Relaxed structures from a DFT study of the etch step (*Si)GeF3 + HCl(g) → *SiH + GeClF3(g) (HCl breaking the last Ge-Si back bond) on Si(111), with one H on each top Si atom

They can include metastable forms, forms that only their symmetry keeps from distorting, and reference structures, such as a clean host or a free molecule. Many lattices were held, and may come from another functional. Learned potentials proposed many of the starting structures, and made any amorphous part.

A slab (1 Cl, 3 F, 1 Ge, 18 H and 54 Si atoms), relaxed in r2SCAN+rVV10 with the first 27 atoms held:
77
Lattice="11.531 0 0 -5.7655 9.9861 0 0 0 27.5" pbc="T T F"
H 1.922 1.11 6
H 5.765 1.11 6
H 9.609 1.11 6
H 0 4.438 6
H 3.844 4.438 6
H 7.687 4.438 6
H -1.922 7.767 6
H 1.922 7.767 6
H 5.766 7.767 6
Si 1.922 1.11 7.496
Si 5.765 1.11 7.496
Si 9.609 1.11 7.496
Si 0 4.438 7.496
Si 3.844 4.438 7.496
Si 7.687 4.438 7.496
Si -1.922 7.767 7.496
Si 1.922 7.767 7.496
Si 5.766 7.767 7.496
Si 0 0 8.28
Si 3.844 0 8.28
Si 7.687 0 8.28
Si -1.922 3.329 8.28
Si 1.922 3.329 8.28
Si 5.766 3.329 8.28
Si -3.844 6.657 8.28
Si 0 6.657 8.28
Si 3.844 6.657 8.28
Si 0 0 10.628
Si -1.92 3.329 10.629
Si 1.918 3.327 10.629
Si 5.769 3.327 10.629
Si -3.837 6.66 10.627
Si -0.005 6.662 10.626
Si 3.846 6.66 10.628
Si -1.924 9.981 10.627
Si 1.922 9.984 10.626
Si -0.001 2.217 11.422
Si 3.843 2.216 11.405
Si 7.691 2.215 11.412
Si -1.919 5.546 11.418
Si 5.772 5.549 11.407
Si 1.918 5.551 11.401
Si -3.845 8.877 11.42
Si 0 8.88 11.415
Si 3.844 8.877 11.414
Si -0.001 2.215 13.774
Si 3.841 2.181 13.757
Si 7.691 2.213 13.76
Si -1.919 5.55 13.769
Si 1.888 5.569 13.751
Si 5.804 5.566 13.759
Si -3.844 8.872 13.772
Si -0.006 8.875 13.764
Si 3.843 8.874 13.762
Si 3.844 4.44 14.387
Si 1.913 1.101 14.545
Si 5.776 1.106 14.535
Si 9.608 1.102 14.533
Si -0.005 4.431 14.54
Si 7.703 4.423 14.534
Si -1.922 7.766 14.54
Si 1.92 7.78 14.536
Si 5.76 7.777 14.544
H 1.932 1.105 16.036
H 5.761 1.116 16.028
H 9.599 1.09 16.027
H 0.015 4.449 16.033
H 7.712 4.408 16.022
H -1.914 7.77 16.032
H 1.91 7.769 16.027
H 5.751 7.768 16.035
Ge 3.842 4.498 16.756
F 2.692 3.484 17.549
F 5.353 4.029 17.502
F 3.587 6.059 17.454
H 6.57 5.391 18.12
Cl 7.415 6.352 18.282

A slab (1 Cl, 3 F, 1 Ge, 18 H and 54 Si atoms), relaxed in r2SCAN+rVV10 with the first 27 atoms held:
77
Lattice="11.531 0 0 -5.7655 9.9861 0 0 0 27.5" pbc="T T F"
H 1.922 1.11 6
H 5.765 1.11 6
H 9.609 1.11 6
H 0 4.438 6
H 3.844 4.438 6
H 7.687 4.438 6
H -1.922 7.767 6
H 1.922 7.767 6
H 5.766 7.767 6
Si 1.922 1.11 7.496
Si 5.765 1.11 7.496
Si 9.609 1.11 7.496
Si 0 4.438 7.496
Si 3.844 4.438 7.496
Si 7.687 4.438 7.496
Si -1.922 7.767 7.496
Si 1.922 7.767 7.496
Si 5.766 7.767 7.496
Si 0 0 8.28
Si 3.844 0 8.28
Si 7.687 0 8.28
Si -1.922 3.329 8.28
Si 1.922 3.329 8.28
Si 5.766 3.329 8.28
Si -3.844 6.657 8.28
Si 0 6.657 8.28
Si 3.844 6.657 8.28
Si 0 0.001 10.627
Si 7.688 0 10.628
Si -1.921 3.328 10.628
Si 1.922 3.328 10.628
Si 5.766 3.327 10.629
Si -3.841 6.658 10.627
Si -0.001 6.66 10.627
Si 3.844 6.658 10.628
Si -1.921 9.985 10.628
Si 0 2.219 11.415
Si 3.844 2.217 11.415
Si 7.689 2.218 11.415
Si -1.919 5.547 11.413
Si 1.92 5.549 11.406
Si 5.768 5.547 11.409
Si -3.844 8.876 11.413
Si 0.002 8.878 11.417
Si 3.845 8.877 11.414
Si 0.002 2.218 13.766
Si 3.843 2.212 13.766
Si 7.688 2.216 13.766
Si -1.917 5.547 13.763
Si 5.773 5.55 13.758
Si 1.917 5.551 13.754
Si -3.842 8.876 13.763
Si 0.002 8.877 13.769
Si 3.844 8.876 13.765
Si 1.921 1.106 14.529
Si 5.767 1.11 14.532
Si 9.611 1.109 14.527
Si 0.004 4.436 14.528
Si 3.843 4.44 14.489
Si 7.693 4.436 14.521
Si -1.92 7.766 14.524
Si 1.924 7.765 14.527
Si 5.767 7.767 14.524
H 1.919 1.1 16.023
H 5.763 1.114 16.027
H 9.609 1.109 16.023
H 0.011 4.443 16.023
H 7.699 4.44 16.017
H 3.839 4.463 15.98
H -1.923 7.766 16.019
H 1.928 7.752 16.022
H 5.769 7.76 16.019
F 3.487 2.563 17.833
F 2.409 5.083 18.149
Cl 5.549 4.875 18.419
Ge 3.654 4.042 18.662
F 3.359 3.705 20.303

A slab (1 Cl, 3 F, 1 Ge, 18 H and 54 Si atoms), relaxed in r2SCAN+rVV10 with the first 27 atoms held:
77
Lattice="11.531 0 0 -5.7655 9.9861 0 0 0 27.5" pbc="T T F"
H 1.922 1.11 6
H 5.765 1.11 6
H 9.609 1.11 6
H 0 4.438 6
H 3.844 4.438 6
H 7.687 4.438 6
H -1.922 7.767 6
H 1.922 7.767 6
H 5.766 7.767 6
Si 1.922 1.11 7.496
Si 5.765 1.11 7.496
Si 9.609 1.11 7.496
Si 0 4.438 7.496
Si 3.844 4.438 7.496
Si 7.687 4.438 7.496
Si -1.922 7.767 7.496
Si 1.922 7.767 7.496
Si 5.766 7.767 7.496
Si 0 0 8.28
Si 3.844 0 8.28
Si 7.687 0 8.28
Si -1.922 3.329 8.28
Si 1.922 3.329 8.28
Si 5.766 3.329 8.28
Si -3.844 6.657 8.28
Si 0 6.657 8.28
Si 3.844 6.657 8.28
Si 7.69 -0.001 10.631
Si -1.922 3.328 10.628
Si 1.919 3.327 10.627
Si 5.769 3.326 10.627
Si -3.838 6.66 10.626
Si -0.005 6.661 10.626
Si 3.844 6.665 10.631
Si -1.922 9.98 10.625
Si 5.764 9.985 10.63
Si 0 2.218 11.415
Si 3.845 2.213 11.4
Si 7.689 2.218 11.418
Si -1.921 5.545 11.417
Si 1.919 5.55 11.4
Si 5.77 5.549 11.401
Si -3.845 8.877 11.415
Si 0.002 8.879 11.416
Si 3.845 8.88 11.436
Si 3.845 2.179 13.749
Si 1.887 5.568 13.749
Si 5.801 5.567 13.75
Si 0 2.218 13.765
Si 7.69 2.219 13.768
Si -1.921 5.55 13.767
Si -3.84 8.876 13.765
Si -0.002 8.877 13.766
Si 3.845 8.882 13.795
Si 3.844 4.439 14.379
Si 1.914 1.105 14.539
Si 5.777 1.106 14.54
Si 9.611 1.121 14.543
Si -0.006 4.431 14.537
Si 7.697 4.432 14.54
Si -1.921 7.767 14.533
Si 1.918 7.773 14.544
Si 5.771 7.773 14.544
H 1.933 1.109 16.031
H 5.758 1.109 16.032
H 9.612 1.159 16.032
H 0.01 4.444 16.03
H 7.684 4.446 16.032
H 1.888 7.738 16.034
H 5.801 7.74 16.035
H -1.921 7.768 16.026
Ge 3.863 4.373 16.746
F 2.527 3.557 17.477
F 5.252 3.631 17.456
F 3.826 5.934 17.529
H 3.832 7.739 18.009
Cl 3.832 9.022 18.138

A slab (1 Cl, 3 F, 1 Ge, 18 H and 54 Si atoms), relaxed in r2SCAN+rVV10 with the first 27 atoms held:
77
Lattice="11.531 0 0 -5.7655 9.9861 0 0 0 27.5" pbc="T T F"
H 1.922 1.11 6
H 5.765 1.11 6
H 9.609 1.11 6
H 0 4.438 6
H 3.844 4.438 6
H 7.687 4.438 6
H -1.922 7.767 6
H 1.922 7.767 6
H 5.766 7.767 6
Si 1.922 1.11 7.496
Si 5.765 1.11 7.496
Si 9.609 1.11 7.496
Si 0 4.438 7.496
Si 3.844 4.438 7.496
Si 7.687 4.438 7.496
Si -1.922 7.767 7.496
Si 1.922 7.767 7.496
Si 5.766 7.767 7.496
Si 0 0 8.28
Si 3.844 0 8.28
Si 7.687 0 8.28
Si -1.922 3.329 8.28
Si 1.922 3.329 8.28
Si 5.766 3.329 8.28
Si -3.844 6.657 8.28
Si 0 6.657 8.28
Si 3.844 6.657 8.28
Si 7.689 0 10.624
Si -1.921 3.33 10.628
Si 1.919 3.327 10.628
Si 5.768 3.328 10.629
Si -3.839 6.661 10.629
Si -0.008 6.66 10.627
Si 3.844 6.659 10.628
Si -5.762 9.985 10.627
Si -1.922 9.981 10.627
Si -0.001 2.217 11.415
Si 3.844 2.214 11.405
Si 7.69 2.217 11.411
Si -1.924 5.546 11.426
Si 1.916 5.55 11.401
Si 5.77 5.55 11.41
Si -3.843 8.877 11.426
Si 0.004 8.879 11.411
Si 3.845 8.878 11.41
Si -0.002 2.217 13.764
Si 3.845 2.181 13.756
Si 7.69 2.217 13.758
Si -1.924 5.552 13.78
Si 1.884 5.565 13.751
Si 5.798 5.567 13.764
Si -3.838 8.874 13.781
Si 0.001 8.877 13.759
Si 3.845 8.878 13.758
Si 3.84 4.439 14.389
Si 1.913 1.107 14.543
Si 5.779 1.104 14.535
Si 9.609 1.107 14.527
Si -0.01 4.429 14.542
Si 7.694 4.425 14.543
Si -1.911 7.771 14.542
Si 1.926 7.776 14.532
Si 5.762 7.78 14.542
H 1.926 1.125 16.035
H 5.772 1.109 16.027
H 9.607 1.105 16.021
H 0.009 4.432 16.033
H 7.675 4.403 16.034
H -1.875 7.791 16.03
H 1.929 7.76 16.025
H 5.737 7.779 16.033
Ge 3.789 4.422 16.765
F 3.934 2.871 17.51
F 2.373 5.099 17.486
F 5.065 5.329 17.541
H 6.695 6.113 18.008
Cl -3.694 6.7 18.117

A slab (1 Cl, 3 F, 1 Ge, 18 H and 54 Si atoms), relaxed in r2SCAN+rVV10 with the first 27 atoms held:
77
Lattice="11.531 0 0 -5.7655 9.9861 0 0 0 27.5" pbc="T T F"
H 1.922 1.11 6
H 5.765 1.11 6
H 9.609 1.11 6
H 0 4.438 6
H 3.844 4.438 6
H 7.687 4.438 6
H -1.922 7.767 6
H 1.922 7.767 6
H 5.766 7.767 6
Si 1.922 1.11 7.496
Si 5.765 1.11 7.496
Si 9.609 1.11 7.496
Si 0 4.438 7.496
Si 3.844 4.438 7.496
Si 7.687 4.438 7.496
Si -1.922 7.767 7.496
Si 1.922 7.767 7.496
Si 5.766 7.767 7.496
Si 0 0 8.28
Si 3.844 0 8.28
Si 7.687 0 8.28
Si -1.922 3.329 8.28
Si 1.922 3.329 8.28
Si 5.766 3.329 8.28
Si -3.844 6.657 8.28
Si 0 6.657 8.28
Si 3.844 6.657 8.28
Si 0.002 0 10.625
Si 7.687 0.001 10.629
Si -1.922 3.329 10.629
Si 1.919 3.329 10.628
Si 5.768 3.326 10.629
Si -3.839 6.657 10.627
Si -0.006 6.662 10.628
Si 3.843 6.659 10.629
Si -1.922 9.98 10.626
Si 0 2.216 11.414
Si 3.843 2.214 11.402
Si 7.69 2.218 11.421
Si -1.921 5.545 11.421
Si 5.769 5.548 11.406
Si 1.916 5.551 11.407
Si -3.844 8.874 11.413
Si 0.001 8.879 11.42
Si 3.846 8.879 11.41
Si 0.001 2.216 13.763
Si 3.84 2.18 13.752
Si 7.69 2.218 13.774
Si -1.919 5.548 13.773
Si 1.883 5.57 13.76
Si 5.799 5.562 13.758
Si -3.839 8.87 13.762
Si -0.003 8.877 13.772
Si 3.846 8.88 13.757
Si 3.839 4.439 14.386
Si 1.911 1.098 14.537
Si 5.773 1.108 14.542
Si 9.613 1.108 14.532
Si -0.007 4.424 14.545
Si 7.698 4.432 14.548
Si -1.92 7.765 14.54
Si 1.929 7.784 14.535
Si 5.764 7.776 14.532
H 1.926 1.092 16.028
H 5.751 1.119 16.034
H 9.619 1.104 16.025
H 0.006 4.418 16.036
H 7.687 4.446 16.04
H -1.93 7.773 16.032
H 1.945 7.794 16.024
H 5.763 7.76 16.026
Ge 3.803 4.373 16.753
F 2.573 3.369 17.438
F 5.259 3.836 17.511
F 3.486 5.898 17.548
H 1.689 6.289 18.15
Cl 0.431 6.534 18.291

A slab (1 Cl, 3 F, 1 Ge, 18 H and 54 Si atoms), relaxed in r2SCAN+rVV10 with the first 27 atoms held:
77
Lattice="11.531 0 0 -5.7655 9.9861 0 0 0 27.5" pbc="T T F"
H 1.922 1.11 6
H 5.765 1.11 6
H 9.609 1.11 6
H 0 4.438 6
H 3.844 4.438 6
H 7.687 4.438 6
H -1.922 7.767 6
H 1.922 7.767 6
H 5.766 7.767 6
Si 1.922 1.11 7.496
Si 5.765 1.11 7.496
Si 9.609 1.11 7.496
Si 0 4.438 7.496
Si 3.844 4.438 7.496
Si 7.687 4.438 7.496
Si -1.922 7.767 7.496
Si 1.922 7.767 7.496
Si 5.766 7.767 7.496
Si 0 0 8.28
Si 3.844 0 8.28
Si 7.687 0 8.28
Si -1.922 3.329 8.28
Si 1.922 3.329 8.28
Si 5.766 3.329 8.28
Si -3.844 6.657 8.28
Si 0 6.657 8.28
Si 3.844 6.657 8.28
Si 7.687 0 10.628
Si -1.923 3.329 10.628
Si 1.92 3.327 10.628
Si 5.77 3.328 10.629
Si -3.839 6.661 10.626
Si -0.008 6.661 10.627
Si 3.842 6.66 10.628
Si -5.763 9.985 10.624
Si -1.919 9.983 10.627
Si -0.001 2.216 11.41
Si 3.846 2.216 11.408
Si 7.69 2.218 11.419
Si -1.925 5.546 11.42
Si 1.915 5.55 11.404
Si 5.768 5.551 11.405
Si -3.841 8.879 11.415
Si 0.003 8.877 11.421
Si 3.846 8.879 11.412
Si -0.002 2.216 13.757
Si 3.849 2.183 13.761
Si 7.689 2.216 13.77
Si -1.928 5.551 13.772
Si 1.881 5.567 13.755
Si 5.794 5.571 13.756
Si -3.835 8.877 13.764
Si 0.001 8.873 13.772
Si 3.848 8.878 13.76
Si 3.837 4.443 14.392
Si 1.914 1.108 14.534
Si 5.779 1.1 14.547
Si 9.613 1.107 14.531
Si -0.016 4.426 14.535
Si 7.689 4.431 14.54
Si -1.92 7.767 14.542
Si 1.931 7.777 14.538
Si 5.77 7.784 14.537
H 1.924 1.122 16.028
H 5.772 1.1 16.038
H 9.62 1.106 16.024
H -0.02 4.408 16.024
H 7.661 4.436 16.034
H -1.922 7.768 16.033
H 1.948 7.763 16.03
H 5.776 7.782 16.028
Ge 3.847 4.481 16.765
F 4.762 3.235 17.533
F 2.276 4.312 17.516
F 4.43 5.938 17.486
H 1.047 5.657 18.085
Cl 0.167 6.589 18.226
